Relaxed structures: P3121 AlAsO4(0001) on P63/mmc MoSe2(0001)

4 cells of AlAsO4(0001) on 9 of MoSe2(0001), with [1-210] along [11-20]; the film is strained by +0.1% and +0.1% in the plane and +0.5% along its normal. The learned potential PET-MAD placed the film on the substrate, for up to three pairs of terminations. DFT then relaxed up to 6 Å on each side of the interface, with the rest of the substrate held and the rest of the film rigid, and the same atoms of each slab alone.

The interface (20 Al, 20 As, 36 Mo, 80 O and 72 Se atoms), relaxed in r2SCAN+rVV10:
228
Lattice="9.9299 0 0 -4.9649 8.5995 0 0 0 57.6" pbc="T T F"
Se 1.66 0.955 7.186
Se 4.97 0.955 7.186
Se 8.28 0.955 7.186
Se 0.005 3.822 7.186
Se 3.315 3.822 7.186
Se 6.625 3.822 7.186
Se -1.65 6.688 7.186
Se 1.66 6.688 7.186
Se 4.97 6.688 7.186
Mo 0.003 1.91 8.841
Mo 3.313 1.91 8.841
Mo 6.623 1.91 8.841
Mo -1.652 4.777 8.841
Mo 1.658 4.777 8.841
Mo 4.968 4.777 8.841
Mo -3.307 7.643 8.841
Mo 0.003 7.643 8.841
Mo 3.313 7.643 8.841
Se 1.657 0.954 10.49
Se 4.967 0.954 10.49
Se 8.277 0.954 10.49
Se 0.002 3.82 10.49
Se 3.312 3.82 10.49
Se 6.622 3.82 10.49
Se -1.653 6.687 10.49
Se 1.657 6.687 10.49
Se 4.967 6.687 10.49
Se 0 1.911 13.775
Se 3.31 1.911 13.775
Se 6.62 1.911 13.775
Se -1.655 4.777 13.775
Se 1.655 4.777 13.775
Se 4.965 4.777 13.775
Se -3.31 7.644 13.775
Se 0 7.644 13.775
Se 3.31 7.644 13.775
Mo 1.655 0.956 15.434
Mo 4.965 0.956 15.434
Mo 8.275 0.956 15.434
Mo 0 3.822 15.434
Mo 3.31 3.822 15.434
Mo 6.62 3.822 15.434
Mo -1.655 6.689 15.434
Mo 1.655 6.689 15.434
Mo 4.965 6.689 15.434
Se 0 1.911 17.093
Se 3.31 1.911 17.093
Se 6.62 1.911 17.093
Se -1.655 4.777 17.093
Se 1.655 4.777 17.093
Se 4.965 4.777 17.093
Se -3.31 7.644 17.093
Se 0 7.644 17.093
Se 3.31 7.644 17.093
Se 1.655 0.956 20.338
Se 4.965 0.956 20.338
Se 8.275 0.956 20.338
Se 0 3.822 20.338
Se 3.31 3.822 20.338
Se 6.62 3.822 20.338
Se -1.655 6.689 20.338
Se 1.655 6.689 20.338
Se 4.965 6.689 20.338
Mo 0 1.911 21.997
Mo 3.31 1.911 21.997
Mo 6.62 1.911 21.997
Mo -1.655 4.777 21.997
Mo 1.655 4.777 21.997
Mo 4.965 4.777 21.997
Mo -3.31 7.644 21.997
Mo 0 7.644 21.997
Mo 3.31 7.644 21.997
Se 1.655 0.956 23.656
Se 4.965 0.956 23.656
Se 8.275 0.956 23.656
Se 0 3.822 23.656
Se 3.31 3.822 23.656
Se 6.62 3.822 23.656
Se -1.655 6.689 23.656
Se 1.655 6.689 23.656
Se 4.965 6.689 23.656
Se 0.02 1.902 26.889
Se 3.335 1.905 26.895
Se 6.631 1.907 26.91
Se -1.635 4.78 26.909
Se 1.672 4.787 26.89
Se 4.993 4.78 26.897
Se -3.278 7.633 26.91
Se 0.022 7.642 26.939
Se 3.335 7.636 26.907
Mo 0.033 3.811 28.547
Mo 3.321 3.828 28.538
Mo 1.675 0.954 28.552
Mo 4.979 0.966 28.579
Mo 8.299 0.952 28.554
Mo 6.639 3.818 28.562
Mo -1.637 6.681 28.586
Mo 1.693 6.676 28.576
Mo 4.994 6.687 28.564
Se 0.025 1.902 30.208
Se 3.307 1.944 30.197
Se 6.649 1.907 30.218
Se -1.61 4.75 30.199
Se 1.68 4.76 30.224
Se 4.965 4.769 30.204
Se 0.043 7.635 30.236
Se 3.352 7.646 30.218
Se -3.293 7.656 30.228
O 4.09 0.605 32.691
O 6.679 5.37 32.66
O -1.497 2.764 33.05
O 1.845 7.105 33.048
Al 0.194 7.741 33.112
O 1.301 2.465 33.161
O 5.577 2.788 33.331
Al 7.029 3.705 33.313
O -0.885 6.423 33.484
As -2.484 6.195 33.931
As 4.556 1.63 33.957
As -0.095 2.312 33.972
As 2.819 6.515 34.333
O 4.439 6.871 34.349
O 2.621 4.841 34.416
O 9.468 0.766 34.533
O 5.385 0.238 34.639
O -2.991 7.491 34.809
O -2.52 4.681 34.855
O 3.744 2.339 35.207
O -0.217 3.224 35.413
Al -4.532 8.208 35.499
Al 3.154 3.922 35.816
O 2.096 7.088 35.754
Al -1.398 4.178 36.185
Al 1.117 8.412 36.23
O 1.613 0.764 36.542
O 6.884 1.32 36.535
O -0.59 5.673 36.522
O 4.287 4.973 36.691
O 4.72 7.649 37.04
O 2.152 3.416 37.128
O 7.354 3.765 37.425
O -0.135 8.111 37.425
As 1.638 1.933 37.73
As 4.148 6.267 37.763
As 6.681 2.3 37.883
As -0.772 6.622 37.886
O 0.096 2.283 38.298
O 5.061 2.283 38.298
O -2.386 6.583 38.298
O 2.579 6.583 38.298
O 2.528 1.652 39.17
O 7.493 1.652 39.17
O 0.046 5.952 39.17
O 5.011 5.952 39.17
Al -0.783 1.769 39.714
Al 4.182 1.769 39.714
Al -3.265 6.068 39.714
Al 1.7 6.068 39.714
O 4.743 0.21 40.282
O 9.708 0.21 40.282
O 2.26 4.51 40.282
O 7.225 4.51 40.282
O -0.631 2.949 41.011
O 4.334 2.949 41.011
O -3.113 7.249 41.011
O 1.851 7.249 41.011
As -1.693 4.118 41.57
As 3.272 4.118 41.57
As -4.175 8.418 41.57
As 0.79 8.418 41.57
O 1.684 1.146 42.049
O 6.648 1.146 42.049
O -0.799 5.446 42.049
O 4.166 5.446 42.049
O 2.41 3.652 42.935
O 7.375 3.652 42.935
O -0.073 7.952 42.935
O 4.892 7.952 42.935
Al 1.678 2.161 43.469
Al 6.643 2.161 43.469
Al -0.804 6.461 43.469
Al 4.161 6.461 43.469
O 0.047 2.452 44.035
O 5.012 2.452 44.035
O -2.435 6.752 44.035
O 2.53 6.752 44.035
O 2.622 1.439 44.767
O 7.586 1.439 44.767
O 0.139 5.739 44.767
O 5.104 5.739 44.767
As -0.8 1.776 45.323
As 4.165 1.776 45.323
As -3.282 6.076 45.323
As 1.683 6.076 45.323
O -0.046 0.378 45.845
O 4.918 0.38 45.847
O 2.291 4.594 45.805
O 7.265 4.596 45.788
O -0.855 2.804 46.664
O 4.112 2.795 46.664
O -3.164 7.045 46.665
O 1.798 7.052 46.665
Al -4.094 8.377 47.198
Al 0.882 8.393 47.199
Al -1.927 4.078 47.298
Al 3.032 4.062 47.306
O 2.069 0.803 48.026
O 7.045 0.823 48.029
O -1.185 5.431 48.054
O 3.747 5.425 48.077
O 1.742 3.489 48.389
O 6.725 3.494 48.385
O -0.251 7.933 48.441
O 4.695 7.946 48.443
As 1.397 2.038 49.132
As 6.359 2.053 49.132
O -0.239 1.799 49.332
O 4.72 1.816 49.318
Al 3.497 0.411 49.393
Al 8.456 0.428 49.402
As -0.713 6.401 49.368
As 4.248 6.41 49.368
O -1.916 7.411 50.038
O 3.068 7.43 50.089
O 0.434 5.782 50.308
O 5.414 5.752 50.273
O 2.39 1.514 50.374
O 7.338 1.516 50.383

The strained slab of P3121 AlAsO4(0001) alone (20 Al, 20 As and 80 O atoms), relaxed in r2SCAN+rVV10:
120
Lattice="9.9299 0 0 -4.9649 8.5995 0 0 0 32" pbc="T T F"
O 4.422 0.608 7.149
O -2.957 5.393 7.08
O -1.262 2.81 7.565
O 2.032 7.191 7.596
O 5.822 2.814 7.78
Al 7.264 3.748 7.791
Al 0.401 7.782 7.825
O 1.526 2.457 7.899
O -0.685 6.462 8.048
As 4.778 1.689 8.415
As -2.309 6.235 8.404
As 0.063 2.32 8.571
O 2.737 4.9 8.95
As 2.983 6.562 8.881
O 4.611 6.872 8.908
O -0.361 0.776 9.107
O 5.52 0.316 9.246
O -2.844 7.544 9.246
O -2.393 4.738 9.353
O 3.939 2.414 9.633
O -0.153 3.224 10.008
Al -4.379 8.218 10.024
Al 3.285 3.938 10.31
O 2.233 7.145 10.286
Al -1.306 4.243 10.718
Al 1.286 8.471 10.818
O 1.763 0.754 11.089
O 7.057 1.377 11.093
O -0.469 5.725 11.051
O 4.402 4.977 11.233
O 2.296 3.399 11.618
O 4.874 7.648 11.566
O 7.459 3.838 11.976
O 0.021 8.149 11.991
As 1.775 1.941 12.263
As 4.288 6.279 12.298
As 6.825 2.356 12.434
As -0.629 6.659 12.429
O 0.239 2.314 12.838
O 5.204 2.314 12.838
O -2.244 6.614 12.838
O 2.721 6.614 12.838
O 2.671 1.683 13.71
O 7.636 1.683 13.71
O 0.189 5.983 13.71
O 5.154 5.983 13.71
Al -0.64 1.8 14.254
Al 4.325 1.8 14.254
Al -3.122 6.099 14.254
Al 1.842 6.099 14.254
O -0.079 0.241 14.822
O 4.886 0.241 14.822
O -2.562 4.541 14.822
O 2.403 4.541 14.822
O -0.488 2.98 15.551
O 4.477 2.98 15.551
O -2.971 7.28 15.551
O 1.994 7.28 15.551
As -1.55 4.149 16.11
As 3.415 4.149 16.11
As -4.033 8.449 16.11
As 0.932 8.449 16.11
O 1.826 1.177 16.589
O 6.791 1.177 16.589
O -0.656 5.476 16.589
O 4.309 5.476 16.589
O 2.553 3.683 17.475
O 7.518 3.683 17.475
O 0.07 7.983 17.475
O 5.035 7.983 17.475
Al 1.821 2.192 18.009
Al 6.786 2.192 18.009
Al -0.662 6.492 18.009
Al 4.303 6.492 18.009
O 0.19 2.483 18.575
O 5.155 2.483 18.575
O -2.292 6.782 18.575
O 2.672 6.782 18.575
O 2.764 1.47 19.307
O 7.729 1.47 19.307
O 0.282 5.77 19.307
O 5.247 5.77 19.307
As -0.657 1.807 19.863
As 4.308 1.807 19.863
As -3.139 6.107 19.863
As 1.826 6.107 19.863
O -2.522 4.627 20.328
O 2.434 4.625 20.345
O 0.097 0.409 20.385
O 5.06 0.411 20.387
O -0.712 2.835 21.204
O 4.255 2.826 21.203
O -3.022 7.076 21.205
O 1.941 7.083 21.205
Al -3.951 8.408 21.738
Al 1.025 8.424 21.739
Al -1.784 4.109 21.838
Al 3.175 4.093 21.846
O 2.212 0.835 22.566
O 7.188 0.854 22.569
O -1.042 5.461 22.594
O 3.889 5.456 22.617
O 1.885 3.519 22.929
O 6.868 3.525 22.924
O -0.109 7.964 22.981
O 4.838 7.977 22.983
As 1.54 2.07 23.672
As 6.502 2.084 23.672
Al 3.64 0.442 23.933
Al 8.599 0.459 23.942
O -0.096 1.83 23.872
O 4.863 1.847 23.858
As -0.57 6.432 23.908
As 4.391 6.441 23.908
O -1.773 7.442 24.578
O 3.211 7.461 24.629
O 0.576 5.813 24.848
O 5.557 5.783 24.813
O 2.533 1.545 24.914
O 7.481 1.547 24.923
